Relaxed crystal structures

BaMn15S16 (R-3m), relaxed in HSE06:
{"group": "R-3m", "cell": {"a": 7.49, "c": 36.556}, "sites": [["Ba", "3a", 0, 0, 0], ["Mn", "9e", 0.5, 0, 0], ["Mn", "3b", 0, 0, 0.5], ["Mn", "9d", 0.5, 0, 0.5], ["Mn", "6c", 0, 0, 0.2448], ["Mn", "18h", 0.1679, 0.8321, 0.0848], ["S", "18h", 0.8202, 0.1798, 0.0467], ["S", "18h", 0.4975, 0.5025, 0.1264], ["S", "6c", 0, 0, 0.1256], ["S", "6c", 0, 0, 0.3743]]}

TlMn15S15Cl (R3m), relaxed in HSE06:
{"group": "R3m", "cell": {"a": 7.463, "c": 36.616}, "sites": [["Tl", "3a", 0, 0, -0.0001], ["Mn", "9b", 0.5078, 0.4922, 0.9973], ["Mn", "3a", 0, 0, 0.5], ["Mn", "9b", 0.4982, 0.5018, 0.5008], ["Mn", "3a", 0, 0, 0.2456], ["Mn", "3a", 0, 0, 0.7542], ["Mn", "9b", 0.1564, 0.8436, 0.0857], ["Mn", "9b", 0.8362, 0.1638, 0.9161], ["S", "9b", 0.8212, 0.1788, 0.0462], ["S", "9b", 0.18, 0.82, 0.9543], ["S", "9b", 0.4963, 0.5037, 0.1255], ["S", "9b", 0.5025, 0.4975, 0.8738], ["S", "3a", 0, 0, 0.1273], ["S", "3a", 0, 0, 0.8744], ["Cl", "3a", 0, 0, 0.374], ["S", "3a", 0, 0, 0.6239]]}

KMn15S15Cl (R3m), relaxed in HSE06:
{"group": "R3m", "cell": {"a": 7.454, "c": 36.486}, "sites": [["K", "3a", 0, 0, 0], ["Mn", "9b", 0.508, 0.492, 0.9973], ["Mn", "3a", 0, 0, 0.5001], ["Mn", "9b", 0.4983, 0.5017, 0.5008], ["Mn", "3a", 0, 0, 0.2473], ["Mn", "3a", 0, 0, 0.7528], ["Mn", "9b", 0.1567, 0.8433, 0.0856], ["Mn", "9b", 0.8361, 0.1639, 0.9162], ["S", "9b", 0.8228, 0.1772, 0.0454], ["S", "9b", 0.1782, 0.8218, 0.9552], ["S", "9b", 0.4966, 0.5034, 0.1253], ["S", "9b", 0.5021, 0.4979, 0.874], ["S", "3a", 0, 0, 0.1272], ["S", "3a", 0, 0, 0.8746], ["Cl", "3a", 0, 0, 0.3745], ["S", "3a", 0, 0, 0.6236]]}

SrMn15S16 (R-3m), relaxed in HSE06:
{"group": "R-3m", "cell": {"a": 7.453, "c": 36.338}, "sites": [["Sr", "3a", 0, 0, 0], ["Mn", "9e", 0.5, 0, 0], ["Mn", "3b", 0, 0, 0.5], ["Mn", "9d", 0.5, 0, 0.5], ["Mn", "6c", 0, 0, 0.2466], ["Mn", "18h", 0.1677, 0.8323, 0.0843], ["S", "18h", 0.8239, 0.1761, 0.045], ["S", "18h", 0.4984, 0.5016, 0.126], ["S", "6c", 0, 0, 0.1253], ["S", "6c", 0, 0, 0.3747]]}

SrMn15TeS15 (R3m), relaxed in HSE06:
{"group": "R3m", "cell": {"a": 7.513, "c": 36.682}, "sites": [["Sr", "3a", 0, 0, 0.0003], ["Mn", "9b", 0.5084, 0.4916, 0.9975], ["Mn", "3a", 0, 0, 0.4997], ["Mn", "9b", 0.498, 0.502, 0.5009], ["Mn", "3a", 0, 0, 0.2471], ["Mn", "3a", 0, 0, 0.7525], ["Mn", "9b", 0.1603, 0.8397, 0.0872], ["Mn", "9b", 0.8346, 0.1654, 0.9146], ["S", "9b", 0.8243, 0.1757, 0.0452], ["S", "9b", 0.1739, 0.8261, 0.9539], ["S", "9b", 0.5001, 0.4999, 0.127], ["S", "9b", 0.5017, 0.4983, 0.874], ["S", "3a", 0, 0, 0.1271], ["S", "3a", 0, 0, 0.8746], ["Te", "3a", 0, 0, 0.3746], ["S", "3a", 0, 0, 0.6236]]}

PbMn15S16 (R-3m), relaxed in HSE06:
{"group": "R-3m", "cell": {"a": 7.449, "c": 36.364}, "sites": [["Pb", "3a", 0, 0, 0], ["Mn", "9e", 0.5, 0, 0], ["Mn", "3b", 0, 0, 0.5], ["Mn", "9d", 0.5, 0, 0.5], ["Mn", "6c", 0, 0, 0.2458], ["Mn", "18h", 0.1675, 0.8325, 0.0841], ["S", "18h", 0.8237, 0.1763, 0.0451], ["S", "18h", 0.4983, 0.5017, 0.1259], ["S", "6c", 0, 0, 0.1253], ["S", "6c", 0, 0, 0.3747]]}

SrMn15TeS15 (Cm), relaxed in HSE06:
{"group": "Cm", "cell": {"a": 12.969, "b": 7.513, "c": 12.455, "beta": 99.81}, "sites": [["Sr", "2a", -0.0016, 0, -0.0003], ["Mn", "2a", 0.2508, 0, 0.5014], ["Mn", "2a", 0.7451, 0, 0.4981], ["Mn", "4b", 0.0002, 0.2551, 0.4984], ["Mn", "2a", 0.6239, 0, 0.743], ["Mn", "2a", 0.8786, 0, 0.2586], ["Mn", "2a", 0.511, 0, 0.0073], ["Mn", "2a", 0.3739, 0, 0.2577], ["Mn", "2a", 0.1158, 0, 0.7395], ["Mn", "4b", 0.1233, 0.2446, 0.2563], ["Mn", "4b", 0.7448, 0.2363, 0.0077], ["Mn", "4b", 0.3771, 0.2609, 0.741], ["Te", "2a", 0.3126, 0, 0.8782], ["S", "2a", 0.0622, 0, 0.3794], ["S", "2a", 0.8009, 0, 0.865], ["S", "2a", 0.4358, 0, 0.6193], ["S", "2a", 0.6872, 0, 0.1296], ["S", "2a", 0.5636, 0, 0.3765], ["S", "2a", 0.1952, 0, 0.139], ["S", "2a", 0.9364, 0, 0.621], ["S", "4b", 0.6861, 0.2514, 0.6202], ["S", "4b", 0.9351, 0.2606, 0.1392], ["S", "4b", 0.5647, 0.2363, 0.8652], ["S", "4b", 0.8113, 0.2462, 0.3786]]}

SrMn11SeS11 (Cm), relaxed in HSE06:
{"group": "Cm", "cell": {"a": 12.991, "b": 7.49, "c": 11.26, "beta": 125.29}, "sites": [["Sr", "2a", -0.0003, 0, 0.0001], ["Mn", "2a", 0.5061, 0, 0.0049], ["Mn", "4b", 0.7498, 0.2436, 0.0037], ["Mn", "2a", 0.0019, 0, 0.3364], ["Mn", "2a", 0.504, 0, 0.3425], ["Mn", "4b", 0.2522, 0.248, 0.3368], ["Mn", "2a", 0.4951, 0, 0.658], ["Mn", "2a", 0.9963, 0, 0.6641], ["Mn", "4b", 0.2482, 0.2531, 0.6616], ["Se", "2a", 0.2522, 0, 0.8375], ["S", "2a", 0.7501, 0, 0.1668], ["S", "2a", 0.2653, 0, 0.1802], ["S", "4b", 0.0034, 0.2635, 0.181], ["S", "2a", 0.247, 0, 0.4971], ["S", "2a", 0.7533, 0, 0.5033], ["S", "4b", -0.0008, 0.2446, 0.4996], ["S", "2a", 0.7343, 0, 0.8207], ["S", "4b", 0.4987, 0.2354, 0.8224]]}

PbMn13SeS13 (R3), relaxed in HSE06:
{"group": "R3", "cell": {"a": 9.89, "c": 18.306}, "sites": [["Pb", "3a", 0, 0, 0.0005], ["Mn", "3a", 0, 0, 0.4994], ["Mn", "9b", 0.484, 0.3902, 0.1677], ["Mn", "9b", 0.5219, 0.6063, 0.8307], ["Mn", "9b", 0.4346, 0.1429, 0.0003], ["Mn", "9b", 0.5731, 0.8632, 0.0004], ["S", "9b", 0.2574, 0.2063, 0.0876], ["S", "9b", 0.7459, 0.7948, 0.9119], ["S", "9b", 0.1909, 0.9564, 0.4151], ["S", "9b", 0.8091, 0.0415, 0.5839], ["Se", "3a", 0, 0, 0.2479], ["S", "3a", 0, 0, 0.7506]]}

PbSe (Fm-3m), relaxed in HSE06:
{"group": "Fm-3m", "cell": {"a": 6.171}, "sites": [["Pb", "4a", 0, 0, 0], ["Se", "4b", 0.5, 0.5, 0.5]]}

PbMn13SeS13 (P1), relaxed in HSE06:
{"group": "P1", "cell": {"a": 8.365, "b": 8.356, "c": 8.354, "alpha": 72.47, "beta": 72.62, "gamma": 72.68}, "sites": [["Pb", "1a", 0.9945, 1.0013, 0.0022], ["Mn", "1a", 0.5007, 0.4992, 0.499], ["Mn", "1a", 0.6619, 0.0772, 0.7693], ["Mn", "1a", 0.7733, 0.6506, 0.0756], ["Mn", "1a", 0.0752, 0.7761, 0.651], ["Mn", "1a", 0.3466, 0.9195, 0.2318], ["Mn", "1a", 0.2195, 0.3579, 0.925], ["Mn", "1a", 0.9252, 0.2249, 0.3473], ["Mn", "1a", 0.4344, 0.7019, 0.8596], ["Mn", "1a", 0.86, 0.4372, 0.7081], ["Mn", "1a", 0.7091, 0.8565, 0.4357], ["Mn", "1a", 0.5665, 0.2874, 0.1412], ["Mn", "1a", 0.1409, 0.5657, 0.2911], ["Mn", "1a", 0.29, 0.1466, 0.5575], ["Se", "1a", 0.3448, 0.0372, 0.8824], ["S", "1a", 0.8817, 0.3452, 0.0373], ["S", "1a", 0.036, 0.8826, 0.3446], ["S", "1a", 0.6532, 0.9602, 0.1216], ["S", "1a", 0.1156, 0.6587, 0.9629], ["S", "1a", 0.965, 0.1194, 0.6537], ["S", "1a", 0.608, 0.1812, 0.4563], ["S", "1a", 0.458, 0.6039, 0.1824], ["S", "1a", 0.182, 0.4604, 0.6057], ["S", "1a", 0.3934, 0.8168, 0.5428], ["S", "1a", 0.544, 0.3922, 0.8177], ["S", "1a", 0.8183, 0.5416, 0.3934], ["S", "1a", 0.2474, 0.2506, 0.2482], ["S", "1a", 0.7532, 0.7513, 0.7513]]}
